Relaxed point defects in Ag2Al2SeS3 (C2)

Each is one defect in a periodic cell, named by the atoms that it adds and removes. Nearby atoms may have rearranged, and its site needn't be the most stable one. Unless it was free, the lattice is the bulk crystal's, which may come from another functional.

Cu in place of one Al atom (Ag12Al11CuS18Se6, charge -2), relaxed in r2SCAN:
48
Lattice="3.2001 -8.6191 5.1206 3.2001 8.6191 5.1206 -5.5279 0 10.3083" pbc="T T T"
S 1.071 -4.2 3.542
S 1.064 1.523 3.631
Ag -0.72 0.009 4.475
Se 3.173 -6.867 5.12
Se 3.167 4.619 5.103
Ag 1.225 -2.925 5.799
Ag 1.261 2.817 5.766
S -0.624 -1.309 6.688
Cu 3.667 -5.608 7.142
Al 3.661 0.063 7.071
Al 3.667 5.878 7.05
S 1.765 -4.471 7.681
S 1.844 1.251 7.732
S 1.816 7.032 7.674
Al -0.011 -5.567 8.322
Al -0.017 0.117 8.328
Al 0.003 5.855 8.307
S 4.242 -1.36 8.714
S -1.785 -4.21 8.774
S -1.684 1.565 8.779
Ag 2.333 -2.935 9.545
Ag -3.672 0.111 9.627
Ag 2.476 2.868 9.63
Se 0.445 -6.908 10.274
Se 0.445 -1.168 10.286
Se 0.499 4.589 10.271
Ag 4.48 0.065 10.861
Ag -1.53 -2.865 10.956
Ag -1.515 2.912 10.996
S 2.61 -4.213 11.797
S -3.374 -1.31 11.817
S 2.571 1.544 11.836
Al 0.906 -5.639 12.237
Al 0.895 0.109 12.251
Al 0.896 5.871 12.251
S -0.941 -4.492 12.837
S -0.96 1.219 12.855
S -0.918 7.052 12.87
Al -2.779 5.844 13.382
Al -2.775 -5.704 13.473
Al -2.843 0.111 13.527
S 1.499 -1.347 13.876
Ag -0.477 2.881 14.721
Ag -0.296 -2.926 14.819
Se -2.312 -1.233 15.432
Ag 1.694 0.016 16.074
S -0.132 -4.208 16.947
S -0.212 1.532 16.894

Cu in place of one Al atom (Ag12Al11CuS18Se6, atomic moments summing to 1.6 μB), relaxed in r2SCAN:
48
Lattice="3.2001 -8.6191 5.1206 3.2001 8.6191 5.1206 -5.5279 0 10.3083" pbc="T T T"
S 1.064 -4.18 3.599
S 1.03 1.501 3.643
Ag -0.781 -0.005 4.491
Se 3.181 4.574 5.108
Se 3.178 -6.871 5.16
Ag 1.249 2.824 5.774
Ag 1.24 -2.898 5.87
S -0.609 -1.331 6.676
Al 3.658 0.097 7.074
Al 3.652 5.858 7.068
Cu 3.756 -5.612 7.16
S 1.821 -4.514 7.691
S 1.821 1.265 7.712
S 1.814 7.035 7.678
Al -0.002 -5.632 8.325
Al -0.032 0.114 8.323
Al -0.015 5.864 8.301
S 4.242 -1.36 8.708
S -1.724 -4.212 8.768
S -1.727 1.544 8.778
Ag 2.336 -2.908 9.546
Ag -3.684 0.064 9.619
Ag 2.459 2.865 9.619
Se 0.436 -6.926 10.29
Se 0.433 -1.178 10.276
Se 0.484 4.583 10.263
Ag 4.475 0.014 10.835
Ag -1.554 -2.861 10.952
Ag -1.483 2.924 10.955
S 2.602 -4.209 11.781
S -3.397 -1.311 11.802
S 2.595 1.532 11.8
Al 0.898 -5.632 12.239
Al 0.895 0.116 12.234
Al 0.903 5.853 12.243
S -0.958 1.261 12.844
S -0.94 -4.461 12.85
S -0.926 7.03 12.855
Al -2.767 5.84 13.425
Al -2.778 -5.638 13.481
Al -2.81 0.108 13.479
S 1.488 -1.33 13.87
Ag -0.399 2.876 14.738
Ag -0.342 -2.859 14.797
Se -2.327 -1.203 15.427
Ag 1.664 0.009 16.072
S -0.129 -4.188 16.896
S -0.192 1.548 16.944

Cu in place of one Al atom (Ag12Al11CuS18Se6, charge +2), loosely relaxed in r2SCAN:
48
Lattice="3.2001 -8.6191 5.1206 3.2001 8.6191 5.1206 -5.5279 0 10.3083" pbc="T T T"
S 1.539 2.219 3.34
S 1.051 -4.194 3.664
Ag -1.31 -0.321 4.667
Se 3.035 -1.071 5.024
Se 3.128 -7.07 5.077
Ag 1.098 -2.822 5.761
Ag 1.343 2.963 5.866
S -0.683 -1.388 6.785
Cu 3.176 -5.678 6.929
Al 3.64 0.066 7.042
Al 3.726 5.956 7.208
S 1.693 -4.311 7.675
S 1.791 1.225 7.65
S 1.814 7.083 7.66
Al -0.052 -5.565 8.286
Al 0.013 5.857 8.321
Al -0.033 0.101 8.369
S 4.189 -1.5 8.622
S -1.761 1.498 8.772
S -1.762 -4.203 8.859
Ag -3.642 -0.066 9.486
Ag 2.381 2.822 9.529
Ag 2.38 -2.919 9.651
Se 0.503 -6.841 10.243
Se 0.461 -1.17 10.314
Se 0.469 4.554 10.267
Ag 4.374 -0.098 10.703
Ag -1.4 2.838 10.886
Ag -1.524 -2.811 11.06
S 2.704 1.573 11.744
S 2.596 -4.208 11.805
S -3.382 -1.184 11.818
Al 1.045 0.135 12.213
Al 0.9 -5.641 12.265
Al 0.82 5.772 12.298
S -3.299 3.776 12.364
S -0.75 1.342 12.845
S -1.08 6.888 12.771
S -0.981 -4.552 12.89
Al -2.635 0.277 13.358
Al -2.845 -5.699 13.507
Al -2.774 5.696 13.636
S 1.566 -1.284 13.896
Ag -0.627 -2.431 14.099
Ag -0.305 2.814 14.849
Se -2.174 4.595 15.619
Ag 1.772 0.064 16.082
S -0.181 1.473 16.962

Cu in place of one Al atom (Ag12Al11CuS18Se6, charge +4), loosely relaxed in r2SCAN:
48
Lattice="3.2001 -8.6191 5.1206 3.2001 8.6191 5.1206 -5.5279 0 10.3083" pbc="T T T"
S 0.995 -4.28 3.676
S 1.086 1.433 3.724
Ag -0.593 -0.181 4.519
Se 3.151 4.545 5.096
Ag 1.356 -2.796 5.71
Ag 1.169 2.84 5.787
S -0.598 -1.512 6.634
Cu 3.752 -5.96 7.128
Al 3.664 0.222 7.104
Al 3.635 5.779 7.118
S 2.948 -3.94 7.369
S 1.743 1.265 7.664
S 1.809 6.968 7.727
Al -0.068 0.018 8.226
Al -0.064 5.836 8.275
S -1.842 1.379 8.596
S -1.741 -4.086 8.842
S 4.285 -1.078 8.865
Ag 2.163 2.932 9.542
Ag 2.566 -2.712 9.65
Ag -3.629 -0.139 9.7
Se 0.585 -6.954 10.186
Se 0.415 -1.264 10.21
Se 0.21 4.542 10.274
Ag -1.209 2.412 10.711
Ag -1.552 -2.864 11.102
Ag 4.487 0.104 11.105
S 2.553 -4.209 11.708
S 2.497 1.565 11.72
S -3.403 -1.361 11.872
Al 0.841 0.055 12.139
Al 0.849 -5.646 12.182
Al 0.792 5.813 12.191
S -0.998 7.07 12.774
S -0.925 -4.476 12.945
S -0.938 1.285 12.862
Al -2.789 -5.649 13.512
Al -2.75 0.084 13.494
Al -2.811 6.043 13.603
Al 2.465 2.613 13.663
S 1.487 -1.294 13.839
Ag -0.283 -2.791 14.757
Ag -0.314 2.915 14.752
Se -2.283 -7.003 15.451
Se -2.203 -1.167 15.47
Ag 1.718 0.108 15.989
S -0.146 1.591 16.919
S -0.608 -3.876 17.033

Cu in place of one Al atom (Ag12Al11CuS18Se6, charge -1, atomic moments summing to 0.8 μB), relaxed in r2SCAN:
48
Lattice="3.2001 -8.6191 5.1206 3.2001 8.6191 5.1206 -5.5279 0 10.3083" pbc="T T T"
S 1.072 -4.188 3.566
S 1.039 1.488 3.625
Ag -0.754 -0.013 4.495
Se 3.204 -6.884 5.141
Se 3.171 4.595 5.098
Ag 1.239 -2.92 5.827
Ag 1.254 2.811 5.762
S -0.607 -1.325 6.688
Cu 3.729 -5.61 7.147
Al 3.668 0.089 7.067
Al 3.662 5.87 7.052
S 1.811 -4.467 7.708
S 1.842 1.264 7.721
S 1.82 7.039 7.672
Al 0.014 -5.585 8.33
Al -0.012 0.116 8.327
Al 0 5.864 8.303
S 4.25 -1.347 8.712
S -1.747 -4.215 8.771
S -1.693 1.553 8.777
Ag 2.338 -2.897 9.562
Ag -3.659 0.084 9.601
Ag 2.476 2.87 9.63
Se 0.453 -6.912 10.284
Se 0.444 -1.16 10.289
Se 0.501 4.591 10.267
Ag 4.477 0.042 10.837
Ag -1.523 -2.865 10.955
Ag -1.477 2.924 10.976
S 2.614 -4.209 11.792
S -3.381 -1.318 11.797
S 2.596 1.549 11.826
Al 0.912 -5.634 12.241
Al 0.901 0.125 12.245
Al 0.908 5.859 12.253
S -0.93 -4.477 12.846
S -0.958 1.245 12.852
S -0.924 7.025 12.858
Al -2.783 5.838 13.398
Al -2.762 -5.662 13.486
Al -2.823 0.098 13.488
S 1.508 -1.325 13.876
Ag -0.432 2.878 14.736
Ag -0.321 -2.864 14.782
Se -2.321 -1.204 15.425
Ag 1.696 0.018 16.08
S -0.134 -4.19 16.891
S -0.187 1.547 16.931

Cu in place of one Al atom (Ag12Al11CuS18Se6, charge +1, atomic moments summing to 0.8 μB), relaxed in r2SCAN:
48
Lattice="3.2001 -8.6191 5.1206 3.2001 8.6191 5.1206 -5.5279 0 10.3083" pbc="T T T"
S 1.059 -4.171 3.63
S 1.03 1.504 3.639
Ag -0.796 0.028 4.493
Se 3.188 4.563 5.12
Se 3.184 -6.88 5.165
Ag 1.255 2.822 5.769
Ag 1.257 -2.872 5.912
S -0.614 -1.329 6.656
Al 3.654 0.104 7.075
Al 3.652 5.852 7.084
Cu 3.758 -5.622 7.155
S 1.842 -4.509 7.694
S 1.808 1.268 7.708
S 1.82 7.049 7.687
Al 0.004 -5.636 8.308
Al -0.044 0.109 8.321
Al -0.021 5.874 8.299
S 4.242 -1.364 8.709
S -1.71 -4.21 8.768
S -1.752 1.535 8.781
Ag 2.335 -2.904 9.553
Ag -3.697 0.044 9.607
Ag 2.458 2.855 9.615
Se 0.433 -6.92 10.287
Se 0.423 -1.183 10.274
Se 0.485 4.575 10.253
Ag 4.495 -0.004 10.824
Ag -1.561 -2.864 10.948
Ag -1.466 2.938 10.932
S 2.608 -4.21 11.776
S -3.4 -1.311 11.793
S 2.613 1.519 11.788
Al 0.894 -5.623 12.245
Al 0.889 0.121 12.228
Al 0.904 5.843 12.238
S -0.962 1.282 12.84
S -0.93 7.023 12.837
S -0.948 -4.454 12.862
Al -2.763 5.831 13.443
Al -2.794 -5.624 13.483
Al -2.797 0.102 13.468
S 1.475 -1.327 13.874
Ag -0.374 2.877 14.745
Ag -0.355 -2.874 14.813
Se -2.32 -1.203 15.427
Ag 1.653 0.017 16.061
S -0.125 -4.207 16.903
S -0.19 1.551 16.95

Cu in place of one Al atom (Ag12Al11CuS18Se6, charge +3, atomic moments summing to 0.8 μB), loosely relaxed in r2SCAN:
48
Lattice="3.2001 -8.6191 5.1206 3.2001 8.6191 5.1206 -5.5279 0 10.3083" pbc="T T T"
S 0.991 -4.27 3.671
S 1.088 1.393 3.765
Ag -0.616 -0.214 4.509
Se 3.164 4.567 5.101
Ag 1.348 -2.792 5.706
Ag 1.195 2.863 5.789
S -0.599 -1.504 6.647
Al 3.67 0.201 7.103
Al 3.629 5.79 7.126
Cu 3.735 -6.023 7.162
S 2.98 -3.966 7.342
S 1.752 1.257 7.657
S 1.789 6.966 7.71
Al -0.06 0.023 8.237
Al -0.081 5.84 8.266
S -1.816 1.398 8.603
S -1.754 -4.081 8.831
S 4.279 -1.101 8.87
Ag 2.158 2.938 9.526
Ag 2.547 -2.743 9.616
Ag -3.6 -0.135 9.716
Se 0.597 -6.929 10.169
Se 0.412 -1.263 10.208
Se 0.206 4.555 10.272
Ag -1.324 2.501 10.758
Ag -1.573 -2.853 11.098
Ag 4.508 0.132 11.094
S 2.542 -4.21 11.713
S 2.487 1.574 11.716
S -3.417 -1.354 11.902
Al 0.84 0.054 12.136
Al 0.848 -5.646 12.189
Al 0.786 5.832 12.19
S -0.994 7.093 12.785
S -0.941 -4.482 12.924
S -0.946 1.273 12.858
Al -2.802 -5.647 13.505
Al -2.737 0.067 13.531
Al 2.485 2.645 13.647
Al -2.804 6.041 13.59
S 1.485 -1.286 13.835
Ag -0.326 2.912 14.739
Ag -0.249 -2.849 14.753
Se -2.279 -6.989 15.425
Se -2.161 -1.184 15.474
Ag 1.723 0.117 15.982
S -0.159 1.59 16.919
S -0.536 -3.922 17.05

Ni in place of one Al atom (Ag12Al11NiS18Se6, charge -1, atomic moments summing to 1.8 μB), relaxed in r2SCAN:
48
Lattice="3.2001 -8.6191 5.1206 3.2001 8.6191 5.1206 -5.5279 0 10.3083" pbc="T T T"
S 1.059 -4.182 3.584
S 0.99 1.448 3.624
Ag -0.808 -0.067 4.503
Se 3.197 -1.19 5.133
Se 3.179 4.577 5.09
Se 3.192 -6.826 5.181
Ag 1.231 2.821 5.731
Ag 1.254 -2.922 5.859
S -0.604 -1.342 6.698
Al 3.657 0.1 7.086
Al 3.658 5.854 7.05
Ni 3.805 -5.6 7.181
S 1.843 -4.547 7.675
S 1.821 1.276 7.706
S 1.809 7.009 7.659
Al 0.016 -5.634 8.316
Al -0.02 0.117 8.327
Al -0.013 5.849 8.299
S 4.241 -1.339 8.725
S -1.718 -4.226 8.758
S -1.708 1.548 8.774
Ag 2.33 -2.92 9.517
Ag -3.688 0.097 9.635
Ag 2.446 2.879 9.618
Se 0.437 -6.929 10.289
Se 0.447 -1.171 10.28
Se 0.459 4.579 10.271
Ag -1.532 -2.868 10.94
Ag 4.497 0.058 10.857
Ag -1.543 2.919 10.983
S 2.593 -4.208 11.78
S -3.383 -1.331 11.804
S 2.581 1.537 11.801
Al 0.903 -5.639 12.239
Al 0.888 0.12 12.238
Al 0.904 5.848 12.248
S -0.939 -4.477 12.836
S -0.972 1.245 12.854
S -0.91 7.036 12.88
Al -2.776 5.87 13.42
Al -2.771 -5.643 13.507
Al -2.832 0.091 13.492
S 1.515 -1.314 13.871
Ag -0.333 -2.826 14.733
Ag -0.406 2.868 14.746
Ag 1.672 0.008 16.095
S -0.149 -4.115 16.881
S -0.189 1.547 16.961

Ni in place of one Al atom (Ag12Al11NiS18Se6, charge +1, atomic moments summing to 3.3 μB), relaxed in r2SCAN:
48
Lattice="3.2001 -8.6191 5.1206 3.2001 8.6191 5.1206 -5.5279 0 10.3083" pbc="T T T"
S 1.05 -4.2 3.628
S 1.051 1.558 3.565
Ag -0.734 0.057 4.504
Se 3.186 4.562 5.127
Se 3.217 -6.893 5.162
Ag 1.262 2.812 5.742
Ag 1.241 -2.887 5.842
S -0.607 -1.332 6.664
Ni 3.655 -5.62 7.091
Al 3.662 0.113 7.084
Al 3.653 5.858 7.093
S 1.837 -4.491 7.692
S 1.814 1.276 7.697
S 1.83 7.042 7.72
Al -0.019 -5.635 8.298
Al -0.024 0.108 8.324
Al -0.015 5.863 8.3
S 4.241 -1.34 8.727
S -1.716 -4.212 8.758
S -1.724 1.534 8.781
Ag 2.362 -2.898 9.576
Ag -3.617 0.01 9.636
Ag 2.388 2.88 9.604
Se 0.455 -6.915 10.271
Se 0.432 -1.188 10.271
Se 0.43 4.576 10.27
Ag 4.485 0.01 10.87
Ag -1.534 -2.895 10.958
Ag -1.553 2.939 10.963
S 2.614 -4.212 11.78
S -3.377 -1.338 11.812
S 2.608 1.527 11.772
Al 0.914 -5.635 12.248
Al 0.894 0.109 12.217
Al 0.893 5.854 12.24
S -0.947 1.287 12.831
S -0.951 7.024 12.839
S -0.929 -4.475 12.881
Al -2.783 -5.638 13.481
Al -2.784 0.111 13.452
Al -2.781 5.85 13.47
S 1.474 -1.337 13.867
Ag -0.344 -2.879 14.815
Ag -0.383 2.875 14.755
Se -2.326 -1.171 15.425
Ag 1.677 0.013 16.033
S -0.206 -4.215 16.949
S -0.169 1.544 16.955

Ni in place of one Al atom (Ag12Al11NiS18Se6, charge +3, atomic moments summing to 1.7 μB), loosely relaxed in r2SCAN:
48
Lattice="3.2001 -8.6191 5.1206 3.2001 8.6191 5.1206 -5.5279 0 10.3083" pbc="T T T"
S 1.045 1.57 3.584
S 1.05 -4.19 3.666
Ag -0.736 0.064 4.498
Se 3.202 4.541 5.13
Se 3.228 -6.885 5.208
Ag 1.261 2.816 5.756
Ag 1.261 -2.869 5.883
S -0.605 -1.339 6.637
Ni 3.694 -5.625 7.115
Al 3.65 0.122 7.09
Al 3.65 5.845 7.107
S 1.883 -4.505 7.681
S 1.791 1.286 7.702
S 1.837 7.058 7.718
Al 0.001 -5.664 8.285
Al -0.056 0.107 8.313
Al -0.018 5.875 8.296
S 4.223 -1.353 8.731
S -1.687 -4.213 8.757
S -1.776 1.526 8.793
Ag 2.341 -2.906 9.567
Ag -3.669 -0.008 9.627
Ag 2.4 2.871 9.612
Se 0.443 -6.931 10.274
Se 0.416 -1.199 10.265
Se 0.432 4.559 10.257
Ag 4.513 -0.016 10.845
Ag -1.572 -2.882 10.926
Ag -1.536 2.949 10.941
S 2.616 -4.21 11.766
S -3.383 -1.326 11.794
S 2.627 1.512 11.75
Al 0.899 -5.625 12.248
Al 0.891 0.121 12.211
Al 0.896 5.843 12.226
S -0.943 1.317 12.836
S -0.956 7.017 12.818
S -0.939 -4.438 12.878
Al -2.764 0.116 13.445
Al -2.781 -5.611 13.495
Al -2.781 5.844 13.48
S 1.461 -1.332 13.868
Ag -0.348 -2.872 14.832
Ag -0.324 2.868 14.781
Se -2.318 -1.172 15.425
Ag 1.649 0.014 16.017
S -0.204 -4.234 16.928
S -0.162 1.547 16.979

Ni in place of one Al atom (Ag12Al11NiS18Se6, charge -3), relaxed in r2SCAN:
48
Lattice="3.2001 -8.6191 5.1206 3.2001 8.6191 5.1206 -5.5279 0 10.3083" pbc="T T T"
S 1.097 -4.209 3.545
S 1.123 1.577 3.563
Ag -0.65 0.089 4.461
Se 3.15 -6.87 5.144
Se 3.164 4.616 5.093
Se 3.163 -1.252 5.167
Ag 1.224 2.768 5.757
Ag 1.231 -3.039 5.925
S -0.602 -1.329 6.641
Ni 4.018 -5.714 6.996
Al 3.673 0.075 7.077
Al 3.691 5.859 7.05
S 1.989 -4.657 7.636
S 1.849 7.005 7.71
S 1.864 1.263 7.76
Al 0.098 -5.554 8.271
Al 0 0.102 8.292
Al 0.029 5.818 8.316
S -1.695 -4.198 8.728
S 4.264 -1.317 8.744
S -1.627 1.587 8.736
Ag 2.298 -2.92 9.362
Ag 2.39 3.021 9.639
Ag -3.642 0.169 9.67
Se 0.443 -6.901 10.259
Se 0.443 -1.176 10.266
Se 0.315 4.539 10.298
Ag 4.479 0.046 10.921
Ag -1.527 -2.91 10.958
Ag -2.318 2.338 11.143
S 2.615 -4.175 11.74
S -3.345 -1.33 11.834
S 2.589 1.575 11.788
Al 0.936 -5.618 12.209
Al 0.938 0.122 12.219
Al 0.895 5.86 12.203
S -0.917 -4.502 12.863
S -0.904 1.176 12.925
S -0.859 7.082 12.918
Al -2.757 5.884 13.382
Al -2.759 -5.737 13.478
Al -2.83 0.1 13.558
S 1.575 -1.309 13.841
Ag -0.412 2.952 14.705
Ag -0.262 -2.788 14.769
Ag 1.71 -0.013 16.099
S -0.138 -4.055 16.891
S -0.201 1.533 16.864

Ni in place of one Al atom (Ag12Al11NiS18Se6, charge -2, atomic moments summing to 0.9 μB), relaxed in r2SCAN:
48
Lattice="3.2001 -8.6191 5.1206 3.2001 8.6191 5.1206 -5.5279 0 10.3083" pbc="T T T"
S 1.068 -4.17 3.502
S 1.073 1.628 3.585
Ag -0.685 0.101 4.48
Se 3.143 -6.777 5.122
Se 3.148 -1.21 5.1
Se 3.131 4.624 5.11
Ag 1.197 -2.999 5.81
Ag 1.24 2.758 5.801
S -0.609 -1.307 6.659
Al 3.65 0.068 7.046
Al 3.647 5.921 7.03
Ni 3.695 -5.503 7.119
S 1.762 -4.528 7.698
S 1.807 7.078 7.676
S 1.854 1.253 7.768
Al -0.044 -5.591 8.319
Al -0.017 0.111 8.315
Al 0.003 5.871 8.293
S 4.238 -1.381 8.669
S -1.703 1.547 8.748
S -1.791 -4.2 8.764
Ag 2.331 -2.947 9.529
Ag -3.757 0.167 9.598
Ag 2.523 2.888 9.663
Se 0.419 -6.912 10.279
Se 0.439 -1.176 10.272
Se 0.525 4.609 10.253
Ag 4.522 0.055 10.794
Ag -1.438 2.876 10.93
Ag -1.56 -2.84 10.952
S 2.613 -4.211 11.79
S -3.397 -1.263 11.786
S 2.573 1.516 11.832
S -3.257 4.378 11.787
Al 0.898 -5.625 12.228
Al 0.885 0.097 12.243
Al 0.9 5.883 12.238
S -0.951 -4.474 12.816
S -0.955 1.23 12.845
S -0.92 7.05 12.863
Al -2.79 -5.687 13.432
Al -2.77 5.82 13.371
Al -2.866 0.16 13.499
S 1.474 -1.364 13.868
Ag -0.502 2.912 14.715
Ag -0.374 -2.91 14.827
Ag 1.678 -0.007 16.059
S -0.219 1.528 16.866

Ni in place of one Al atom (Ag12Al11NiS18Se6, atomic moments summing to 2.5 μB), relaxed in r2SCAN:
48
Lattice="3.2001 -8.6191 5.1206 3.2001 8.6191 5.1206 -5.5279 0 10.3083" pbc="T T T"
S 1.057 -4.184 3.612
S 1.06 1.552 3.577
Ag -0.759 0.04 4.478
Se 3.193 -1.178 5.116
Se 3.184 4.567 5.127
Se 3.204 -6.882 5.156
Ag 1.241 2.816 5.764
Ag 1.24 -2.88 5.86
S -0.618 -1.318 6.666
Ni 3.678 -5.624 7.103
Al 3.656 0.105 7.078
Al 3.657 5.86 7.079
S 1.835 -4.507 7.682
S 1.816 1.27 7.708
S 1.824 7.036 7.699
Al -0.008 -5.639 8.305
Al -0.03 0.112 8.325
Al -0.016 5.863 8.304
S 4.239 -1.347 8.716
S -1.712 -4.211 8.753
S -1.726 1.541 8.776
Ag 2.341 -2.899 9.552
Ag -3.649 0.03 9.613
Ag 2.437 2.866 9.618
Se 0.452 -6.911 10.279
Se 0.435 -1.178 10.278
Se 0.464 4.577 10.263
Ag 4.485 0.01 10.86
Ag -1.534 -2.879 10.952
Ag -1.505 2.936 10.964
S 2.599 -4.203 11.783
S -3.382 -1.327 11.806
S 2.6 1.519 11.794
Al 0.903 -5.631 12.244
Al 0.897 0.104 12.239
Al 0.899 5.854 12.235
S -0.943 1.27 12.842
S -0.947 7.009 12.844
S -0.94 -4.474 12.862
Al -2.788 -5.633 13.484
Al -2.789 0.111 13.458
Al -2.786 5.837 13.461
S 1.483 -1.339 13.885
Ag -0.392 2.88 14.748
Ag -0.356 -2.883 14.808
Ag 1.691 0.025 16.071
S -0.182 -4.223 16.949
S -0.182 1.545 16.953

Ni in place of one Al atom (Ag12Al11NiS18Se6, charge +2, atomic moments summing to 0.9 μB), loosely relaxed in r2SCAN:
48
Lattice="3.2001 -8.6191 5.1206 3.2001 8.6191 5.1206 -5.5279 0 10.3083" pbc="T T T"
S 1.046 1.564 3.584
S 1.056 -4.172 3.652
Ag -0.766 0.061 4.478
Se 3.195 -1.178 5.118
Se 3.192 4.546 5.129
Se 3.22 -6.869 5.197
Ag 1.245 2.812 5.765
Ag 1.254 -2.861 5.919
S -0.615 -1.326 6.639
Ni 3.711 -5.626 7.124
Al 3.651 0.117 7.084
Al 3.647 5.843 7.098
S 1.886 -4.522 7.679
S 1.793 1.277 7.703
S 1.831 7.055 7.704
Al 0.01 -5.667 8.296
Al -0.06 0.111 8.314
Al -0.024 5.881 8.301
S 4.229 -1.36 8.719
S -1.681 -4.213 8.754
S -1.776 1.534 8.786
Ag 2.336 -2.902 9.555
Ag -3.69 0.012 9.609
Ag 2.444 2.855 9.621
Se 0.443 -6.926 10.282
Se 0.413 -1.19 10.265
Se 0.465 4.562 10.25
Ag 4.513 -0.013 10.834
Ag -1.57 -2.875 10.936
Ag -1.486 2.95 10.936
S 2.611 -4.204 11.775
S -3.397 -1.319 11.79
S 2.623 1.505 11.773
Al 0.895 -5.621 12.241
Al 0.892 0.111 12.225
Al 0.903 5.842 12.224
S -0.943 1.302 12.84
S -0.95 7.002 12.825
S -0.943 -4.442 12.867
Al -2.767 0.112 13.444
Al -2.79 -5.602 13.488
Al -2.781 5.828 13.47
S 1.46 -1.334 13.881
Ag -0.373 -2.875 14.833
Ag -0.341 2.876 14.768
Ag 1.668 0.021 16.054
S -0.182 -4.245 16.925
S -0.171 1.547 16.977

V in place of one Al atom (Ag12Al11S18Se6V, charge +2), loosely relaxed in r2SCAN:
48
Lattice="3.2001 -8.6191 5.1206 3.2001 8.6191 5.1206 -5.5279 0 10.3083" pbc="T T T"
S 1.048 1.535 3.523
S 1.036 -4.216 3.648
Ag -0.803 0.035 4.517
Se 3.196 -1.178 5.133
Se 3.192 4.538 5.136
Ag 1.21 2.833 5.746
Ag 1.247 -2.905 5.851
S -0.589 -1.357 6.661
V 3.678 -5.626 7.089
Al 3.657 0.134 7.081
Al 3.644 5.835 7.107
S 1.871 -4.529 7.73
S 1.796 1.279 7.663
S 1.837 7.032 7.733
Al -0.08 -5.684 8.325
Al -0.03 0.104 8.312
Al -0.028 5.869 8.307
S 4.253 -1.309 8.738
S -1.7 -4.195 8.763
S -1.746 1.522 8.763
Ag 2.397 -2.836 9.597
Ag -3.568 -0.046 9.644
Ag 2.334 2.877 9.583
Se 0.459 -6.916 10.277
Se 0.432 -1.179 10.266
Se 0.392 4.566 10.27
Ag 4.486 -0.011 10.915
Ag -1.568 2.924 10.938
Ag -1.517 -2.876 10.962
S 2.591 -4.193 11.774
S -3.39 -1.348 11.815
S 2.619 1.54 11.754
Al 0.91 -5.629 12.245
Al 0.907 0.115 12.211
Al 0.899 5.843 12.222
S -0.943 1.295 12.825
S -0.944 7.018 12.832
S -0.93 -4.464 12.882
Al -2.799 -5.589 13.415
Al -2.709 0.052 13.441
Al -2.754 5.903 13.547
S 1.488 -1.309 13.872
Ag -0.362 -2.84 14.744
Ag -0.349 2.872 14.744
Se -2.279 -6.861 15.474
Ag 1.695 0.009 16.051
S -0.231 -4.187 16.962
S -0.154 1.539 16.953

V in place of one Al atom (Ag12Al11S18Se6V, atomic moments summing to 1.8 μB), loosely relaxed in r2SCAN:
48
Lattice="3.2001 -8.6191 5.1206 3.2001 8.6191 5.1206 -5.5279 0 10.3083" pbc="T T T"
S 1.049 -4.207 3.597
S 1.08 1.486 3.634
Ag -0.799 0.01 4.497
Se 3.211 -1.206 5.137
Se 3.189 4.581 5.121
Ag 1.231 -2.895 5.81
Ag 1.245 2.848 5.779
S -0.609 -1.331 6.673
V 3.672 -5.619 7.104
Al 3.66 0.103 7.081
Al 3.658 5.855 7.08
S 1.757 -4.463 7.723
S 1.823 1.268 7.7
S 1.825 7.021 7.702
Al -0.066 -5.636 8.329
Al -0.02 0.113 8.316
Al -0.012 5.854 8.31
S 4.253 -1.323 8.735
S -1.752 -4.202 8.763
S -1.706 1.549 8.767
Ag 2.38 -2.868 9.588
Ag -3.575 0.013 9.64
Ag 2.404 2.872 9.611
Se 0.438 -6.916 10.278
Se 0.438 -1.173 10.271
Se 0.442 4.573 10.273
Ag -1.52 -2.87 10.947
Ag 4.468 0.021 10.907
Ag -1.536 2.907 10.971
S 2.595 -4.204 11.788
S -3.374 -1.341 11.821
S 2.586 1.538 11.796
Al 0.904 -5.636 12.237
Al 0.899 0.103 12.23
Al 0.897 5.858 12.231
S -0.941 -4.48 12.844
S -0.947 1.251 12.841
S -0.923 7.043 12.852
Al -2.792 -5.639 13.437
Al -2.761 0.065 13.484
Al -2.756 5.893 13.483
S 1.501 -1.329 13.874
Ag -0.342 -2.868 14.737
Ag -0.411 2.872 14.731
Se -2.321 -6.916 15.386
Ag 1.682 0.011 16.063
S -0.138 -4.139 16.941
S -0.189 1.539 16.921

V in place of one Al atom (Ag12Al11S18Se6V, charge -2, atomic moments summing to 3 μB), loosely relaxed in r2SCAN:
48
Lattice="3.2001 -8.6191 5.1206 3.2001 8.6191 5.1206 -5.5279 0 10.3083" pbc="T T T"
V 0.749 2.66 2.05
S 1.051 -4.174 3.554
S 1.054 1.416 4.054
Ag -0.883 -0.097 4.506
Ag 1.309 -2.947 5.878
Ag 1.262 3.024 5.982
S -0.598 -1.363 6.702
Al 3.643 0.053 7.033
Al 3.656 5.885 7.049
S 1.788 7.024 7.648
S 1.877 -4.6 7.663
S 1.848 1.233 7.751
Al 0.021 -5.57 8.313
Al -0.017 0.107 8.32
Al -0.014 5.855 8.335
S 4.239 -1.324 8.719
S -1.672 1.573 8.745
S -1.729 -4.191 8.771
Ag 2.303 -2.922 9.442
Ag -3.597 0.078 9.604
Ag 2.469 2.878 9.624
Se 0.423 -6.901 10.275
Se 0.451 -1.159 10.293
Se 0.441 4.546 10.275
Ag -1.565 -2.801 10.945
Ag 4.455 0.106 10.851
Ag -1.647 2.824 11.015
S 2.529 -4.134 11.787
S -3.411 -1.278 11.828
S 2.578 1.561 11.825
Al 0.888 -5.626 12.224
Al 0.895 5.843 12.234
Al 0.918 0.115 12.266
S -0.968 -4.475 12.794
S -0.903 7.05 12.85
S -0.928 1.229 12.875
Al -2.823 -5.661 13.381
Al -2.78 5.894 13.393
Al -2.862 0.188 13.496
S 1.522 -1.316 13.905
Ag -0.311 -2.89 14.713
Ag -0.419 2.917 14.689
Se -2.357 -6.916 15.262
Se -2.301 -1.232 15.385
Se -2.335 4.63 15.392
Ag 1.673 0.049 16.099
S -0.253 1.543 16.846
S -0.126 -4.101 16.896
